Relaxed structures: Fm-3m KCl(100) on P63/mmc BN(0001)

4 cells of KCl(100) on 14 of BN(0001), with [011] along [1-100]; the film is strained by −0.8% and −1.8% in the plane and +0.5% along its normal. The learned potential PET-MAD placed the film on the substrate, for up to three pairs of terminations. DFT then relaxed up to 6 Å on each side of the interface, with the rest of the substrate held and the rest of the film rigid, and the same atoms of each slab alone.

The interface (84 B, 24 Cl, 24 K and 84 N atoms), relaxed in r2SCAN+rVV10:
216
Lattice="0 4.3341 0 -17.516 0 0 0 0 50.4" pbc="T T F"
N -16.248 0.723 7.383
N -13.746 0.723 7.383
N -11.244 0.723 7.383
N -8.742 0.723 7.383
N -6.239 0.723 7.383
N -3.737 0.723 7.383
N -1.235 0.723 7.383
B -17.499 1.445 7.383
B -14.997 1.445 7.383
B -12.495 1.445 7.383
B -9.992 1.445 7.383
B -7.49 1.445 7.383
B -4.988 1.445 7.383
B -2.486 1.445 7.383
N -17.5 2.89 7.383
N -14.997 2.89 7.383
N -12.495 2.89 7.383
N -9.993 2.89 7.383
N -7.49 2.89 7.383
N -4.988 2.89 7.383
N -2.486 2.89 7.383
B -16.248 3.612 7.383
B -13.746 3.612 7.383
B -11.244 3.612 7.383
B -8.741 3.612 7.383
B -6.239 3.612 7.383
B -3.737 3.612 7.383
B -1.234 3.612 7.383
B -16.274 0.713 10.706
B -13.772 0.713 10.706
B -11.27 0.713 10.706
B -8.768 0.713 10.706
B -6.265 0.713 10.706
B -3.763 0.713 10.706
B -1.261 0.713 10.706
N -15.023 1.436 10.706
N -12.521 1.436 10.706
N -10.019 1.436 10.706
N -7.517 1.436 10.706
N -5.014 1.436 10.706
N -2.512 1.436 10.706
N -0.01 1.436 10.706
B -15.023 2.88 10.706
B -12.521 2.88 10.706
B -10.019 2.88 10.706
B -7.516 2.88 10.706
B -5.014 2.88 10.706
B -2.512 2.88 10.706
B -0.01 2.88 10.706
N -16.275 3.603 10.706
N -13.772 3.603 10.706
N -11.27 3.603 10.706
N -8.768 3.603 10.706
N -6.266 3.603 10.706
N -3.763 3.603 10.706
N -1.261 3.603 10.706
N -16.265 0.722 14.074
N -13.763 0.722 14.074
N -11.26 0.722 14.074
N -8.758 0.722 14.074
N -6.256 0.722 14.074
N -3.753 0.722 14.074
N -1.251 0.722 14.074
B -15.014 1.445 14.074
B -12.511 1.445 14.074
B -10.009 1.445 14.074
B -7.507 1.445 14.074
B -5.005 1.445 14.074
B -2.502 1.445 14.074
B 0 1.445 14.074
N -15.014 2.889 14.074
N -12.511 2.889 14.074
N -10.009 2.889 14.074
N -7.507 2.889 14.074
N -5.005 2.889 14.074
N -2.502 2.889 14.074
N 0 2.889 14.074
B -16.265 3.612 14.074
B -13.763 3.612 14.074
B -11.26 3.612 14.074
B -8.758 3.612 14.074
B -6.256 3.612 14.074
B -3.753 3.612 14.074
B -1.251 3.612 14.074
B -16.265 0.722 17.31
B -13.763 0.722 17.31
B -11.26 0.722 17.31
B -8.758 0.722 17.31
B -6.256 0.722 17.31
B -3.753 0.722 17.31
B -1.251 0.722 17.31
N -15.014 1.445 17.31
N -12.511 1.445 17.31
N -10.009 1.445 17.31
N -7.507 1.445 17.31
N -5.005 1.445 17.31
N -2.502 1.445 17.31
N 0 1.445 17.31
B -15.014 2.889 17.31
B -12.511 2.889 17.31
B -10.009 2.889 17.31
B -7.507 2.889 17.31
B -5.005 2.889 17.31
B -2.502 2.889 17.31
B 0 2.889 17.31
N -16.265 3.612 17.31
N -13.763 3.612 17.31
N -11.26 3.612 17.31
N -8.758 3.612 17.31
N -6.256 3.612 17.31
N -3.753 3.612 17.31
N -1.251 3.612 17.31
N -16.263 0.736 20.652
N -13.76 0.736 20.656
N -11.257 0.735 20.66
N -8.757 0.736 20.659
N -6.255 0.735 20.657
N -3.752 0.735 20.654
N -1.25 0.734 20.651
B -15.012 1.458 20.654
B -12.508 1.458 20.657
B -10.007 1.458 20.659
B -7.506 1.458 20.658
B -5.003 1.456 20.655
B -2.501 1.458 20.651
B 0.001 1.457 20.651
N -15.013 2.902 20.655
N -12.511 2.903 20.658
N -10.008 2.903 20.66
N -7.507 2.902 20.659
N -5.005 2.901 20.655
N -2.503 2.902 20.653
N 0.001 2.902 20.651
B -16.264 3.625 20.651
B -13.762 3.625 20.656
B -11.259 3.624 20.658
B -8.757 3.625 20.66
B -6.255 3.624 20.656
B -3.755 3.625 20.654
B -1.251 3.623 20.651
B -16.272 0.743 23.984
B -13.766 0.741 23.996
B -11.267 0.743 23.994
B -8.764 0.742 24.003
B -6.26 0.744 23.991
B -3.761 0.743 23.991
B -1.254 0.744 23.984
N -15.019 1.465 24.003
N -12.517 1.467 23.982
N -10.016 1.466 23.997
N -7.512 1.466 24.002
N -5.011 1.467 23.973
N -2.507 1.467 24.003
N -0.004 1.467 23.958
B -15.019 2.911 23.966
B -12.521 2.91 23.98
B -10.013 2.911 23.98
B -7.518 2.911 23.976
B -5.01 2.911 23.98
B -2.509 2.913 23.962
B -0.007 2.91 23.97
N -16.271 3.631 23.979
N -13.77 3.631 23.961
N -11.267 3.631 24.007
N -8.765 3.633 23.96
N -6.265 3.631 24
N -3.759 3.633 23.963
N -1.258 3.633 23.97
K -15.448 2.532 27.347
K -11.068 2.534 27.339
K -6.685 2.532 27.341
Cl -13.259 0.367 27.356
Cl -8.877 0.369 27.355
Cl -4.497 0.363 27.357
Cl -0.121 0.361 27.354
K -2.308 2.529 27.352
K -13.256 0.368 30.469
K -8.878 0.369 30.468
K -4.499 0.368 30.47
K -0.119 0.367 30.47
Cl -15.447 2.535 30.464
Cl -11.067 2.536 30.46
Cl -6.688 2.535 30.462
Cl -2.309 2.535 30.466
Cl -13.256 0.369 33.594
Cl -8.877 0.369 33.594
Cl -4.498 0.369 33.594
Cl -0.119 0.369 33.594
K -15.446 2.536 33.594
K -11.067 2.536 33.594
K -6.688 2.536 33.594
K -2.309 2.536 33.594
K -13.256 0.369 36.73
K -8.877 0.369 36.73
K -4.498 0.369 36.73
K -0.119 0.369 36.73
Cl -15.446 2.536 36.73
Cl -11.067 2.536 36.73
Cl -6.688 2.536 36.73
Cl -2.309 2.536 36.73
Cl -13.252 0.373 39.863
Cl -8.873 0.373 39.863
Cl -4.494 0.373 39.863
Cl -0.115 0.373 39.863
K -15.439 2.541 39.862
K -11.06 2.541 39.862
K -6.681 2.541 39.862
K -2.302 2.541 39.862
K -13.257 0.372 42.965
K -8.878 0.372 42.965
K -4.499 0.372 42.965
K -0.12 0.372 42.965
Cl -15.448 2.539 42.99
Cl -11.069 2.539 42.99
Cl -6.69 2.539 42.99
Cl -2.311 2.539 42.99

The strained slab of Fm-3m KCl(100) alone (24 Cl and 24 K atoms), relaxed in r2SCAN+rVV10:
48
Lattice="0 4.3341 0 -17.516 0 0 0 0 28.8" pbc="T T F"
Cl -13.257 0.375 6.574
Cl -8.877 0.377 6.573
Cl -4.497 0.372 6.578
Cl -0.118 0.373 6.576
K -15.442 2.541 6.604
K -11.066 2.543 6.603
K -6.688 2.543 6.599
K -2.306 2.537 6.604
K -13.254 0.37 9.697
K -8.873 0.366 9.698
K -4.497 0.369 9.7
K -0.118 0.362 9.697
Cl -15.444 2.534 9.704
Cl -11.066 2.536 9.704
Cl -6.686 2.536 9.703
Cl -2.309 2.534 9.704
Cl -13.256 0.371 12.831
Cl -8.877 0.371 12.831
Cl -4.498 0.371 12.831
Cl -0.119 0.371 12.831
K -15.445 2.538 12.831
K -11.066 2.538 12.831
K -6.688 2.538 12.831
K -2.308 2.538 12.831
K -13.256 0.371 15.968
K -8.877 0.371 15.968
K -4.498 0.371 15.968
K -0.119 0.371 15.968
Cl -15.445 2.538 15.968
Cl -11.066 2.538 15.968
Cl -6.688 2.538 15.968
Cl -2.308 2.538 15.968
Cl -13.252 0.375 19.1
Cl -8.873 0.375 19.1
Cl -4.494 0.375 19.1
Cl -0.115 0.375 19.1
K -15.439 2.543 19.1
K -11.06 2.543 19.1
K -6.681 2.543 19.1
K -2.302 2.543 19.1
K -13.257 0.374 22.203
K -8.878 0.374 22.203
K -4.499 0.374 22.203
K -0.12 0.374 22.203
Cl -15.448 2.542 22.227
Cl -11.069 2.542 22.227
Cl -6.69 2.542 22.227
Cl -2.311 2.542 22.227
